Relaxed surfaces of Ba2Ti6O13 (C2/m)

Miller indices refer to the conventional cell with roughly a = 15.0 Å, b = 4.0 Å, c = 9.1 Å, beta = 98.1°. A slab's termination, or an adsorbate's site, needn't be the most stable one. Unless it was free, the lattice is the bulk crystal's, which may come from another functional.

A (100) slab with N added as an adsorbate (8 Ba, 1 N, 52 O and 24 Ti atoms, net moment 3 μB), relaxed in r2SCAN with the first 50 atoms held:
85
Lattice="7.8917 0 0 0.0017 18.1678 0 0 0 23.244" pbc="T T F"
O 3.956 0.33 6.757
O 7.88 0.336 6.755
Ba 1.972 1.965 7.559
Ba 5.918 2 7.578
O 3.967 15.628 7.722
O 7.872 15.638 7.71
O 3.947 6.556 7.786
O 7.89 6.606 7.83
Ba 2.016 11.281 7.77
Ba 5.876 11.263 7.762
Ti 3.974 17.489 8.155
Ti 7.866 17.49 8.152
O 0.012 3.709 8.498
O 3.932 3.697 8.507
Ti 3.943 8.285 8.505
O 1.965 8.456 8.547
O 7.88 12.851 8.506
O 5.926 8.456 8.552
O 3.959 12.841 8.556
O 1.974 17.506 8.603
O 5.919 17.529 8.622
Ti 0.001 8.293 8.669
O 0.001 10.249 9.006
Ti 3.942 5.361 9.143
Ti 0.005 14.557 9.121
Ti 3.941 14.565 9.143
Ti 0.004 5.366 9.15
O 3.945 10.239 9.182
O 0.003 1.071 9.28
O 3.942 1.064 9.282
O 1.976 14.705 9.618
O 1.976 5.6 9.665
O 5.916 5.595 9.667
O 5.917 14.74 9.666
Ti 0.027 2.494 10.335
Ti 3.918 2.491 10.334
O 3.946 7.39 10.309
Ti 7.889 11.646 10.335
O 3.919 16.448 10.257
O 0.028 16.454 10.252
Ti 1.969 16.693 10.344
O 1.972 2.748 10.435
O 5.919 2.76 10.382
O 7.891 7.378 10.362
Ti 2.001 7.647 10.41
Ti 5.891 7.644 10.409
Ti 3.951 11.613 10.4
Ti 5.923 16.66 10.409
O 2.001 11.858 10.487
O 5.892 11.852 10.492
O 3.968 4.525 11.073
O 7.869 4.531 11.071
O 0.001 13.556 11.065
O 3.945 13.595 11.117
O 1.974 18.07 11.434
O 1.978 9.087 11.454
O 5.914 9.068 11.466
Ti 1.977 4.704 11.638
Ti 5.914 4.772 11.588
Ti 1.981 13.758 11.605
Ti 5.913 13.76 11.622
O 5.919 18.034 11.688
O 3.951 1.695 12.09
O 7.887 1.696 12.09
Ti 5.918 1.854 12.094
O 3.948 10.81 12.13
O 7.89 10.793 12.086
O 1.987 6.447 12.203
O 5.905 6.43 12.242
O 1.96 15.474 12.178
O 5.933 15.473 12.172
Ti 1.951 10.81 12.59
Ti 5.941 10.807 12.601
Ti 1.974 1.66 12.663
O 5.919 3.52 12.916
O 1.972 3.632 13.012
O 1.952 12.675 13.013
O 5.94 12.669 13.028
Ba 0.109 17.12 13.121
Ba 3.836 17.111 13.112
Ba 0.014 8.09 13.161
Ba 3.933 8.125 13.182
N 1.976 0.593 14.008
O 1.956 9.804 13.982
O 5.936 9.797 13.988

A (100) slab (8 Ba, 52 O and 24 Ti atoms, net moment 4 μB), relaxed in r2SCAN with the first 50 atoms held:
84
Lattice="7.8917 0 0 0.0017 18.1678 0 0 0 23.244" pbc="T T F"
O 3.956 0.33 6.757
O 7.88 0.336 6.755
Ba 1.972 1.965 7.559
Ba 5.918 2 7.578
O 3.967 15.628 7.722
O 7.872 15.638 7.71
O 3.947 6.556 7.786
O 7.89 6.606 7.83
Ba 2.016 11.281 7.77
Ba 5.876 11.263 7.762
Ti 3.974 17.489 8.155
Ti 7.866 17.49 8.152
O 0.012 3.709 8.498
O 3.932 3.697 8.507
Ti 3.943 8.285 8.505
O 1.965 8.456 8.547
O 7.88 12.851 8.506
O 5.926 8.456 8.552
O 3.959 12.841 8.556
O 1.974 17.506 8.603
O 5.919 17.529 8.622
Ti 0.001 8.293 8.669
O 0.001 10.249 9.006
Ti 3.942 5.361 9.143
Ti 0.005 14.557 9.121
Ti 3.941 14.565 9.143
Ti 0.004 5.366 9.15
O 3.945 10.239 9.182
O 0.003 1.071 9.28
O 3.942 1.064 9.282
O 1.976 14.705 9.618
O 1.976 5.6 9.665
O 5.916 5.595 9.667
O 5.917 14.74 9.666
Ti 0.027 2.494 10.335
Ti 3.918 2.491 10.334
O 3.946 7.39 10.309
Ti 7.889 11.646 10.335
O 3.919 16.448 10.257
O 0.028 16.454 10.252
Ti 1.969 16.693 10.344
O 1.972 2.748 10.435
O 5.919 2.76 10.382
O 7.891 7.378 10.362
Ti 2.001 7.647 10.41
Ti 5.891 7.644 10.409
Ti 3.951 11.613 10.4
Ti 5.923 16.66 10.409
O 2.001 11.858 10.487
O 5.892 11.852 10.492
O 0.003 4.543 11.077
O 3.942 4.538 11.079
O 0.003 13.566 11.078
O 3.944 13.601 11.127
O 1.976 9.074 11.462
O 5.915 9.067 11.465
Ti 1.977 4.777 11.601
Ti 5.915 4.772 11.594
Ti 1.979 13.74 11.601
Ti 5.915 13.749 11.623
O 1.976 18.065 11.562
O 5.918 18.057 11.74
Ti 5.917 1.845 12.074
O 0.001 10.777 12.123
O 3.946 10.8 12.141
O 3.952 1.681 12.197
O 7.884 1.682 12.191
Ti 1.976 1.852 12.24
O 1.986 6.441 12.237
O 5.906 6.429 12.247
O 1.961 15.464 12.188
O 5.933 15.454 12.238
Ti 1.946 10.816 12.589
Ti 5.946 10.815 12.593
O 5.919 3.531 12.914
O 1.972 3.582 12.958
O 1.953 12.678 13.022
O 5.939 12.667 13.034
Ba 0.045 17.042 12.982
Ba 3.903 17.021 12.975
Ba 0 8.138 13.166
Ba 3.946 8.173 13.185
O 1.962 9.808 13.987
O 5.93 9.802 13.989
